Relaxed structures: Fm-3m LiI(111) on Pnma MgB4(100)

2 cells of LiI(111) on 1 of MgB4(100), with [1-10] along [010]; the film is strained by +3.7% and +1.1% in the plane and −1.2% along its normal. The learned potential PET-MAD placed the film on the substrate, for up to three pairs of terminations. DFT then relaxed up to 6 Å on each side of the interface, with the rest of the substrate held and the rest of the film rigid, and the same atoms of each slab alone.

The interface (64 B, 12 I, 12 Li and 16 Mg atoms), relaxed in r2SCAN+rVV10:
104
Lattice="4.3772 0 0 0 7.3931 0 0 0 56" pbc="T T F"
B 1.09 2.844 7.535
Mg 1.097 6.394 7.533
B 0.278 4.248 7.565
B 1.903 4.247 7.565
B 1.095 1.242 8.025
B 3.278 5.044 7.998
B 2.45 0.55 8.784
B 4.116 0.55 8.785
Mg 3.281 2.72 8.752
B 3.282 6.383 9.073
Mg 1.096 4.648 9.834
B 1.093 1.083 9.85
B 0.253 6.909 10.159
B 1.933 6.908 10.157
B 1.094 2.531 10.718
B 3.281 6.222 10.931
B 2.449 3.225 11.443
B 4.116 3.225 11.442
Mg 3.283 1.026 11.943
B 3.283 4.789 11.901
Mg 1.094 6.367 12.43
B 1.094 2.604 12.473
B 0.254 4.16 12.917
B 1.934 4.16 12.917
B 1.094 1.126 13.393
B 3.283 4.823 13.714
B 2.443 0.464 14.19
B 4.123 0.464 14.19
B 3.283 6.301 14.634
Mg 3.283 2.671 14.677
B 1.094 1.092 15.206
Mg 1.094 4.722 15.164
B 0.254 6.929 15.65
B 1.934 6.929 15.65
B 1.094 2.57 16.127
B 3.283 6.267 16.448
B 2.443 3.233 16.924
B 4.123 3.233 16.924
Mg 3.283 1.026 17.41
B 3.283 4.789 17.368
B 1.094 2.604 17.94
Mg 1.094 6.367 17.898
B 0.254 4.16 18.384
B 1.934 4.16 18.384
B 1.094 1.126 18.86
B 3.283 4.823 19.181
B 2.443 0.464 19.658
B 4.123 0.464 19.658
Mg 3.283 2.671 20.144
B 3.283 6.301 20.102
Mg 1.094 4.722 20.631
B 1.094 1.092 20.674
B 0.254 6.929 21.118
B 1.934 6.929 21.118
B 1.094 2.57 21.594
B 3.283 6.267 21.915
B 2.443 3.233 22.391
B 4.123 3.233 22.391
B 3.283 4.789 22.836
Mg 3.283 1.026 22.878
B 1.094 2.626 23.412
Mg 1.094 6.355 23.476
B 0.258 4.173 23.861
B 1.931 4.173 23.861
B 1.095 1.176 24.351
B 3.283 4.851 24.615
B 2.439 0.479 25.122
B 4.128 0.479 25.122
Mg 3.284 2.681 25.467
B 3.283 6.32 25.492
B 1.095 1.052 26.176
Mg 1.095 4.734 26.539
B 0.254 6.908 26.535
B 1.936 6.908 26.535
B 1.095 2.364 27.317
B 3.283 6.171 27.288
B 2.495 3.095 27.706
B 4.072 3.095 27.706
B 3.283 4.543 27.766
Mg 3.284 0.904 28.298
Li 1.096 3.789 29.44
I 1.098 0.922 30.587
I 3.287 4.746 31.15
Li 1.098 6.106 32.54
Li 3.287 2.458 32.736
I 3.287 7.379 34.282
I 1.098 3.614 34.389
Li 1.098 1.192 36.03
Li 3.287 4.889 36.03
I 3.287 2.425 37.733
I 1.098 6.121 37.733
Li 1.098 3.657 39.437
Li 3.287 7.353 39.437
I 1.098 1.192 41.14
I 3.287 4.889 41.14
Li 3.287 2.425 42.843
Li 1.098 6.121 42.843
I 1.102 3.678 44.476
I 3.295 7.354 44.549
Li 3.282 4.796 46.111
Li 1.097 1.366 46.346
I 3.288 2.542 47.894
I 1.104 6.082 47.955
Li 3.289 0.034 48.59

The strained slab of Fm-3m LiI(111) alone (12 I and 12 Li atoms), relaxed in r2SCAN+rVV10:
24
Lattice="4.3772 0 0 0 7.3931 0 0 0 32" pbc="T T F"
Li 1.088 3.666 6.864
I 1.085 1.157 7.541
I 3.281 5.016 7.462
Li 3.256 2.302 9.091
Li 1.11 6.272 9.298
I 3.296 0.005 10.945
I 1.111 3.721 10.875
Li 1.096 1.258 12.576
Li 3.284 4.955 12.576
I 3.284 2.491 14.279
I 1.096 6.187 14.279
Li 3.284 0.026 15.982
Li 1.096 3.723 15.982
I 1.096 1.258 17.686
I 3.284 4.955 17.686
Li 3.284 2.491 19.389
Li 1.096 6.187 19.389
I 1.1 3.744 21.022
I 3.292 0.027 21.095
Li 3.28 4.862 22.657
Li 1.095 1.432 22.892
I 3.286 2.608 24.44
I 1.102 6.148 24.501
Li 3.287 0.1 25.136

The interface (64 B, 12 I, 12 Li and 16 Mg atoms), relaxed in r2SCAN+rVV10:
104
Lattice="4.3772 0 0 0 7.3931 0 0 0 56" pbc="T T F"
B 1.09 2.844 6.562
B 0.278 4.248 6.592
B 1.903 4.247 6.592
Mg 1.097 6.394 6.56
B 3.278 5.044 7.025
B 1.095 1.242 7.052
B 2.45 0.55 7.81
B 4.116 0.55 7.812
Mg 3.281 2.72 7.778
B 3.282 6.383 8.101
B 1.093 1.083 8.877
Mg 1.096 4.648 8.861
B 0.253 6.909 9.185
B 1.933 6.908 9.184
B 1.094 2.531 9.745
B 3.281 6.222 9.958
B 2.449 3.225 10.47
B 4.116 3.225 10.469
B 3.283 4.789 10.928
Mg 3.283 1.026 10.97
B 1.094 2.604 11.499
Mg 1.094 6.367 11.457
B 0.254 4.16 11.944
B 1.934 4.16 11.944
B 1.094 1.126 12.42
B 3.283 4.823 12.741
B 2.443 0.464 13.217
B 4.123 0.464 13.217
Mg 3.283 2.671 13.704
B 3.283 6.301 13.661
B 1.094 1.092 14.233
Mg 1.094 4.722 14.191
B 0.254 6.929 14.678
B 1.934 6.929 14.678
B 1.094 2.57 15.154
B 3.283 6.267 15.475
B 2.443 3.233 15.951
B 4.123 3.233 15.951
Mg 3.283 1.026 16.438
B 3.283 4.789 16.395
Mg 1.094 6.367 16.925
B 1.094 2.604 16.967
B 0.254 4.16 17.411
B 1.934 4.16 17.411
B 1.094 1.126 17.887
B 3.283 4.823 18.208
B 2.443 0.464 18.685
B 4.123 0.464 18.685
B 3.283 6.301 19.129
Mg 3.283 2.671 19.171
B 1.094 1.092 19.701
Mg 1.094 4.722 19.658
B 0.254 6.929 20.145
B 1.934 6.929 20.145
B 1.094 2.57 20.621
B 3.283 6.267 20.942
B 2.443 3.233 21.418
B 4.123 3.233 21.418
Mg 3.283 1.026 21.905
B 3.283 4.789 21.862
B 1.094 2.634 22.454
Mg 1.094 6.341 22.61
B 0.256 4.183 22.866
B 1.933 4.183 22.866
B 1.094 1.207 23.43
B 3.283 4.869 23.614
B 2.44 0.508 24.208
B 4.126 0.507 24.208
B 3.283 6.306 24.514
Mg 3.283 2.815 24.577
B 1.094 1.062 25.283
B 0.258 6.855 25.547
B 1.931 6.855 25.547
B 3.283 6.123 26.315
B 1.094 2.361 26.448
Mg 1.094 4.908 26.468
Mg 3.281 0.934 26.989
B 2.477 3.098 26.957
B 4.088 3.097 26.957
B 3.283 4.521 26.951
I 1.107 0.031 29.353
Li 3.294 6.26 30.638
Li 1.112 2.115 31.078
I 1.115 4.677 32.392
I 3.3 1.063 32.672
Li 3.3 3.578 34.189
Li 1.112 7.214 34.29
I 1.113 2.296 35.95
I 3.301 5.992 35.95
Li 3.301 1.063 37.653
Li 1.113 4.76 37.653
I 3.301 3.528 39.356
I 1.113 7.224 39.356
Li 1.113 2.296 41.06
Li 3.301 5.992 41.06
I 3.301 1.063 42.763
I 1.113 4.76 42.763
Li 3.298 3.628 44.401
Li 1.108 7.089 44.569
I 1.12 2.271 45.974
I 3.289 5.981 46.294
Li 3.312 1.188 47.407
Li 1.145 3.818 48.322
I 3.329 2.83 49.566

The strained slab of Fm-3m LiI(111) alone (12 I and 12 Li atoms), relaxed in r2SCAN+rVV10:
24
Lattice="4.3772 0 0 0 7.3931 0 0 0 33.6" pbc="T T F"
I 1.102 0.68 6.585
Li 3.293 7.092 7.822
Li 1.112 2.312 8.759
I 1.126 4.901 9.874
I 3.303 1.216 10.184
Li 3.323 3.807 11.582
Li 1.113 7.27 11.776
I 1.113 2.419 13.399
I 3.302 6.116 13.399
Li 3.302 1.187 15.102
Li 1.113 4.884 15.102
I 3.302 3.651 16.805
I 1.113 7.348 16.805
Li 1.113 2.419 18.509
Li 3.302 6.116 18.509
I 3.302 1.187 20.212
I 1.113 4.884 20.212
Li 3.299 3.752 21.85
Li 1.109 7.213 22.018
I 1.12 2.394 23.423
I 3.289 6.105 23.743
Li 3.313 1.312 24.856
Li 1.145 3.941 25.772
I 3.33 2.954 27.015
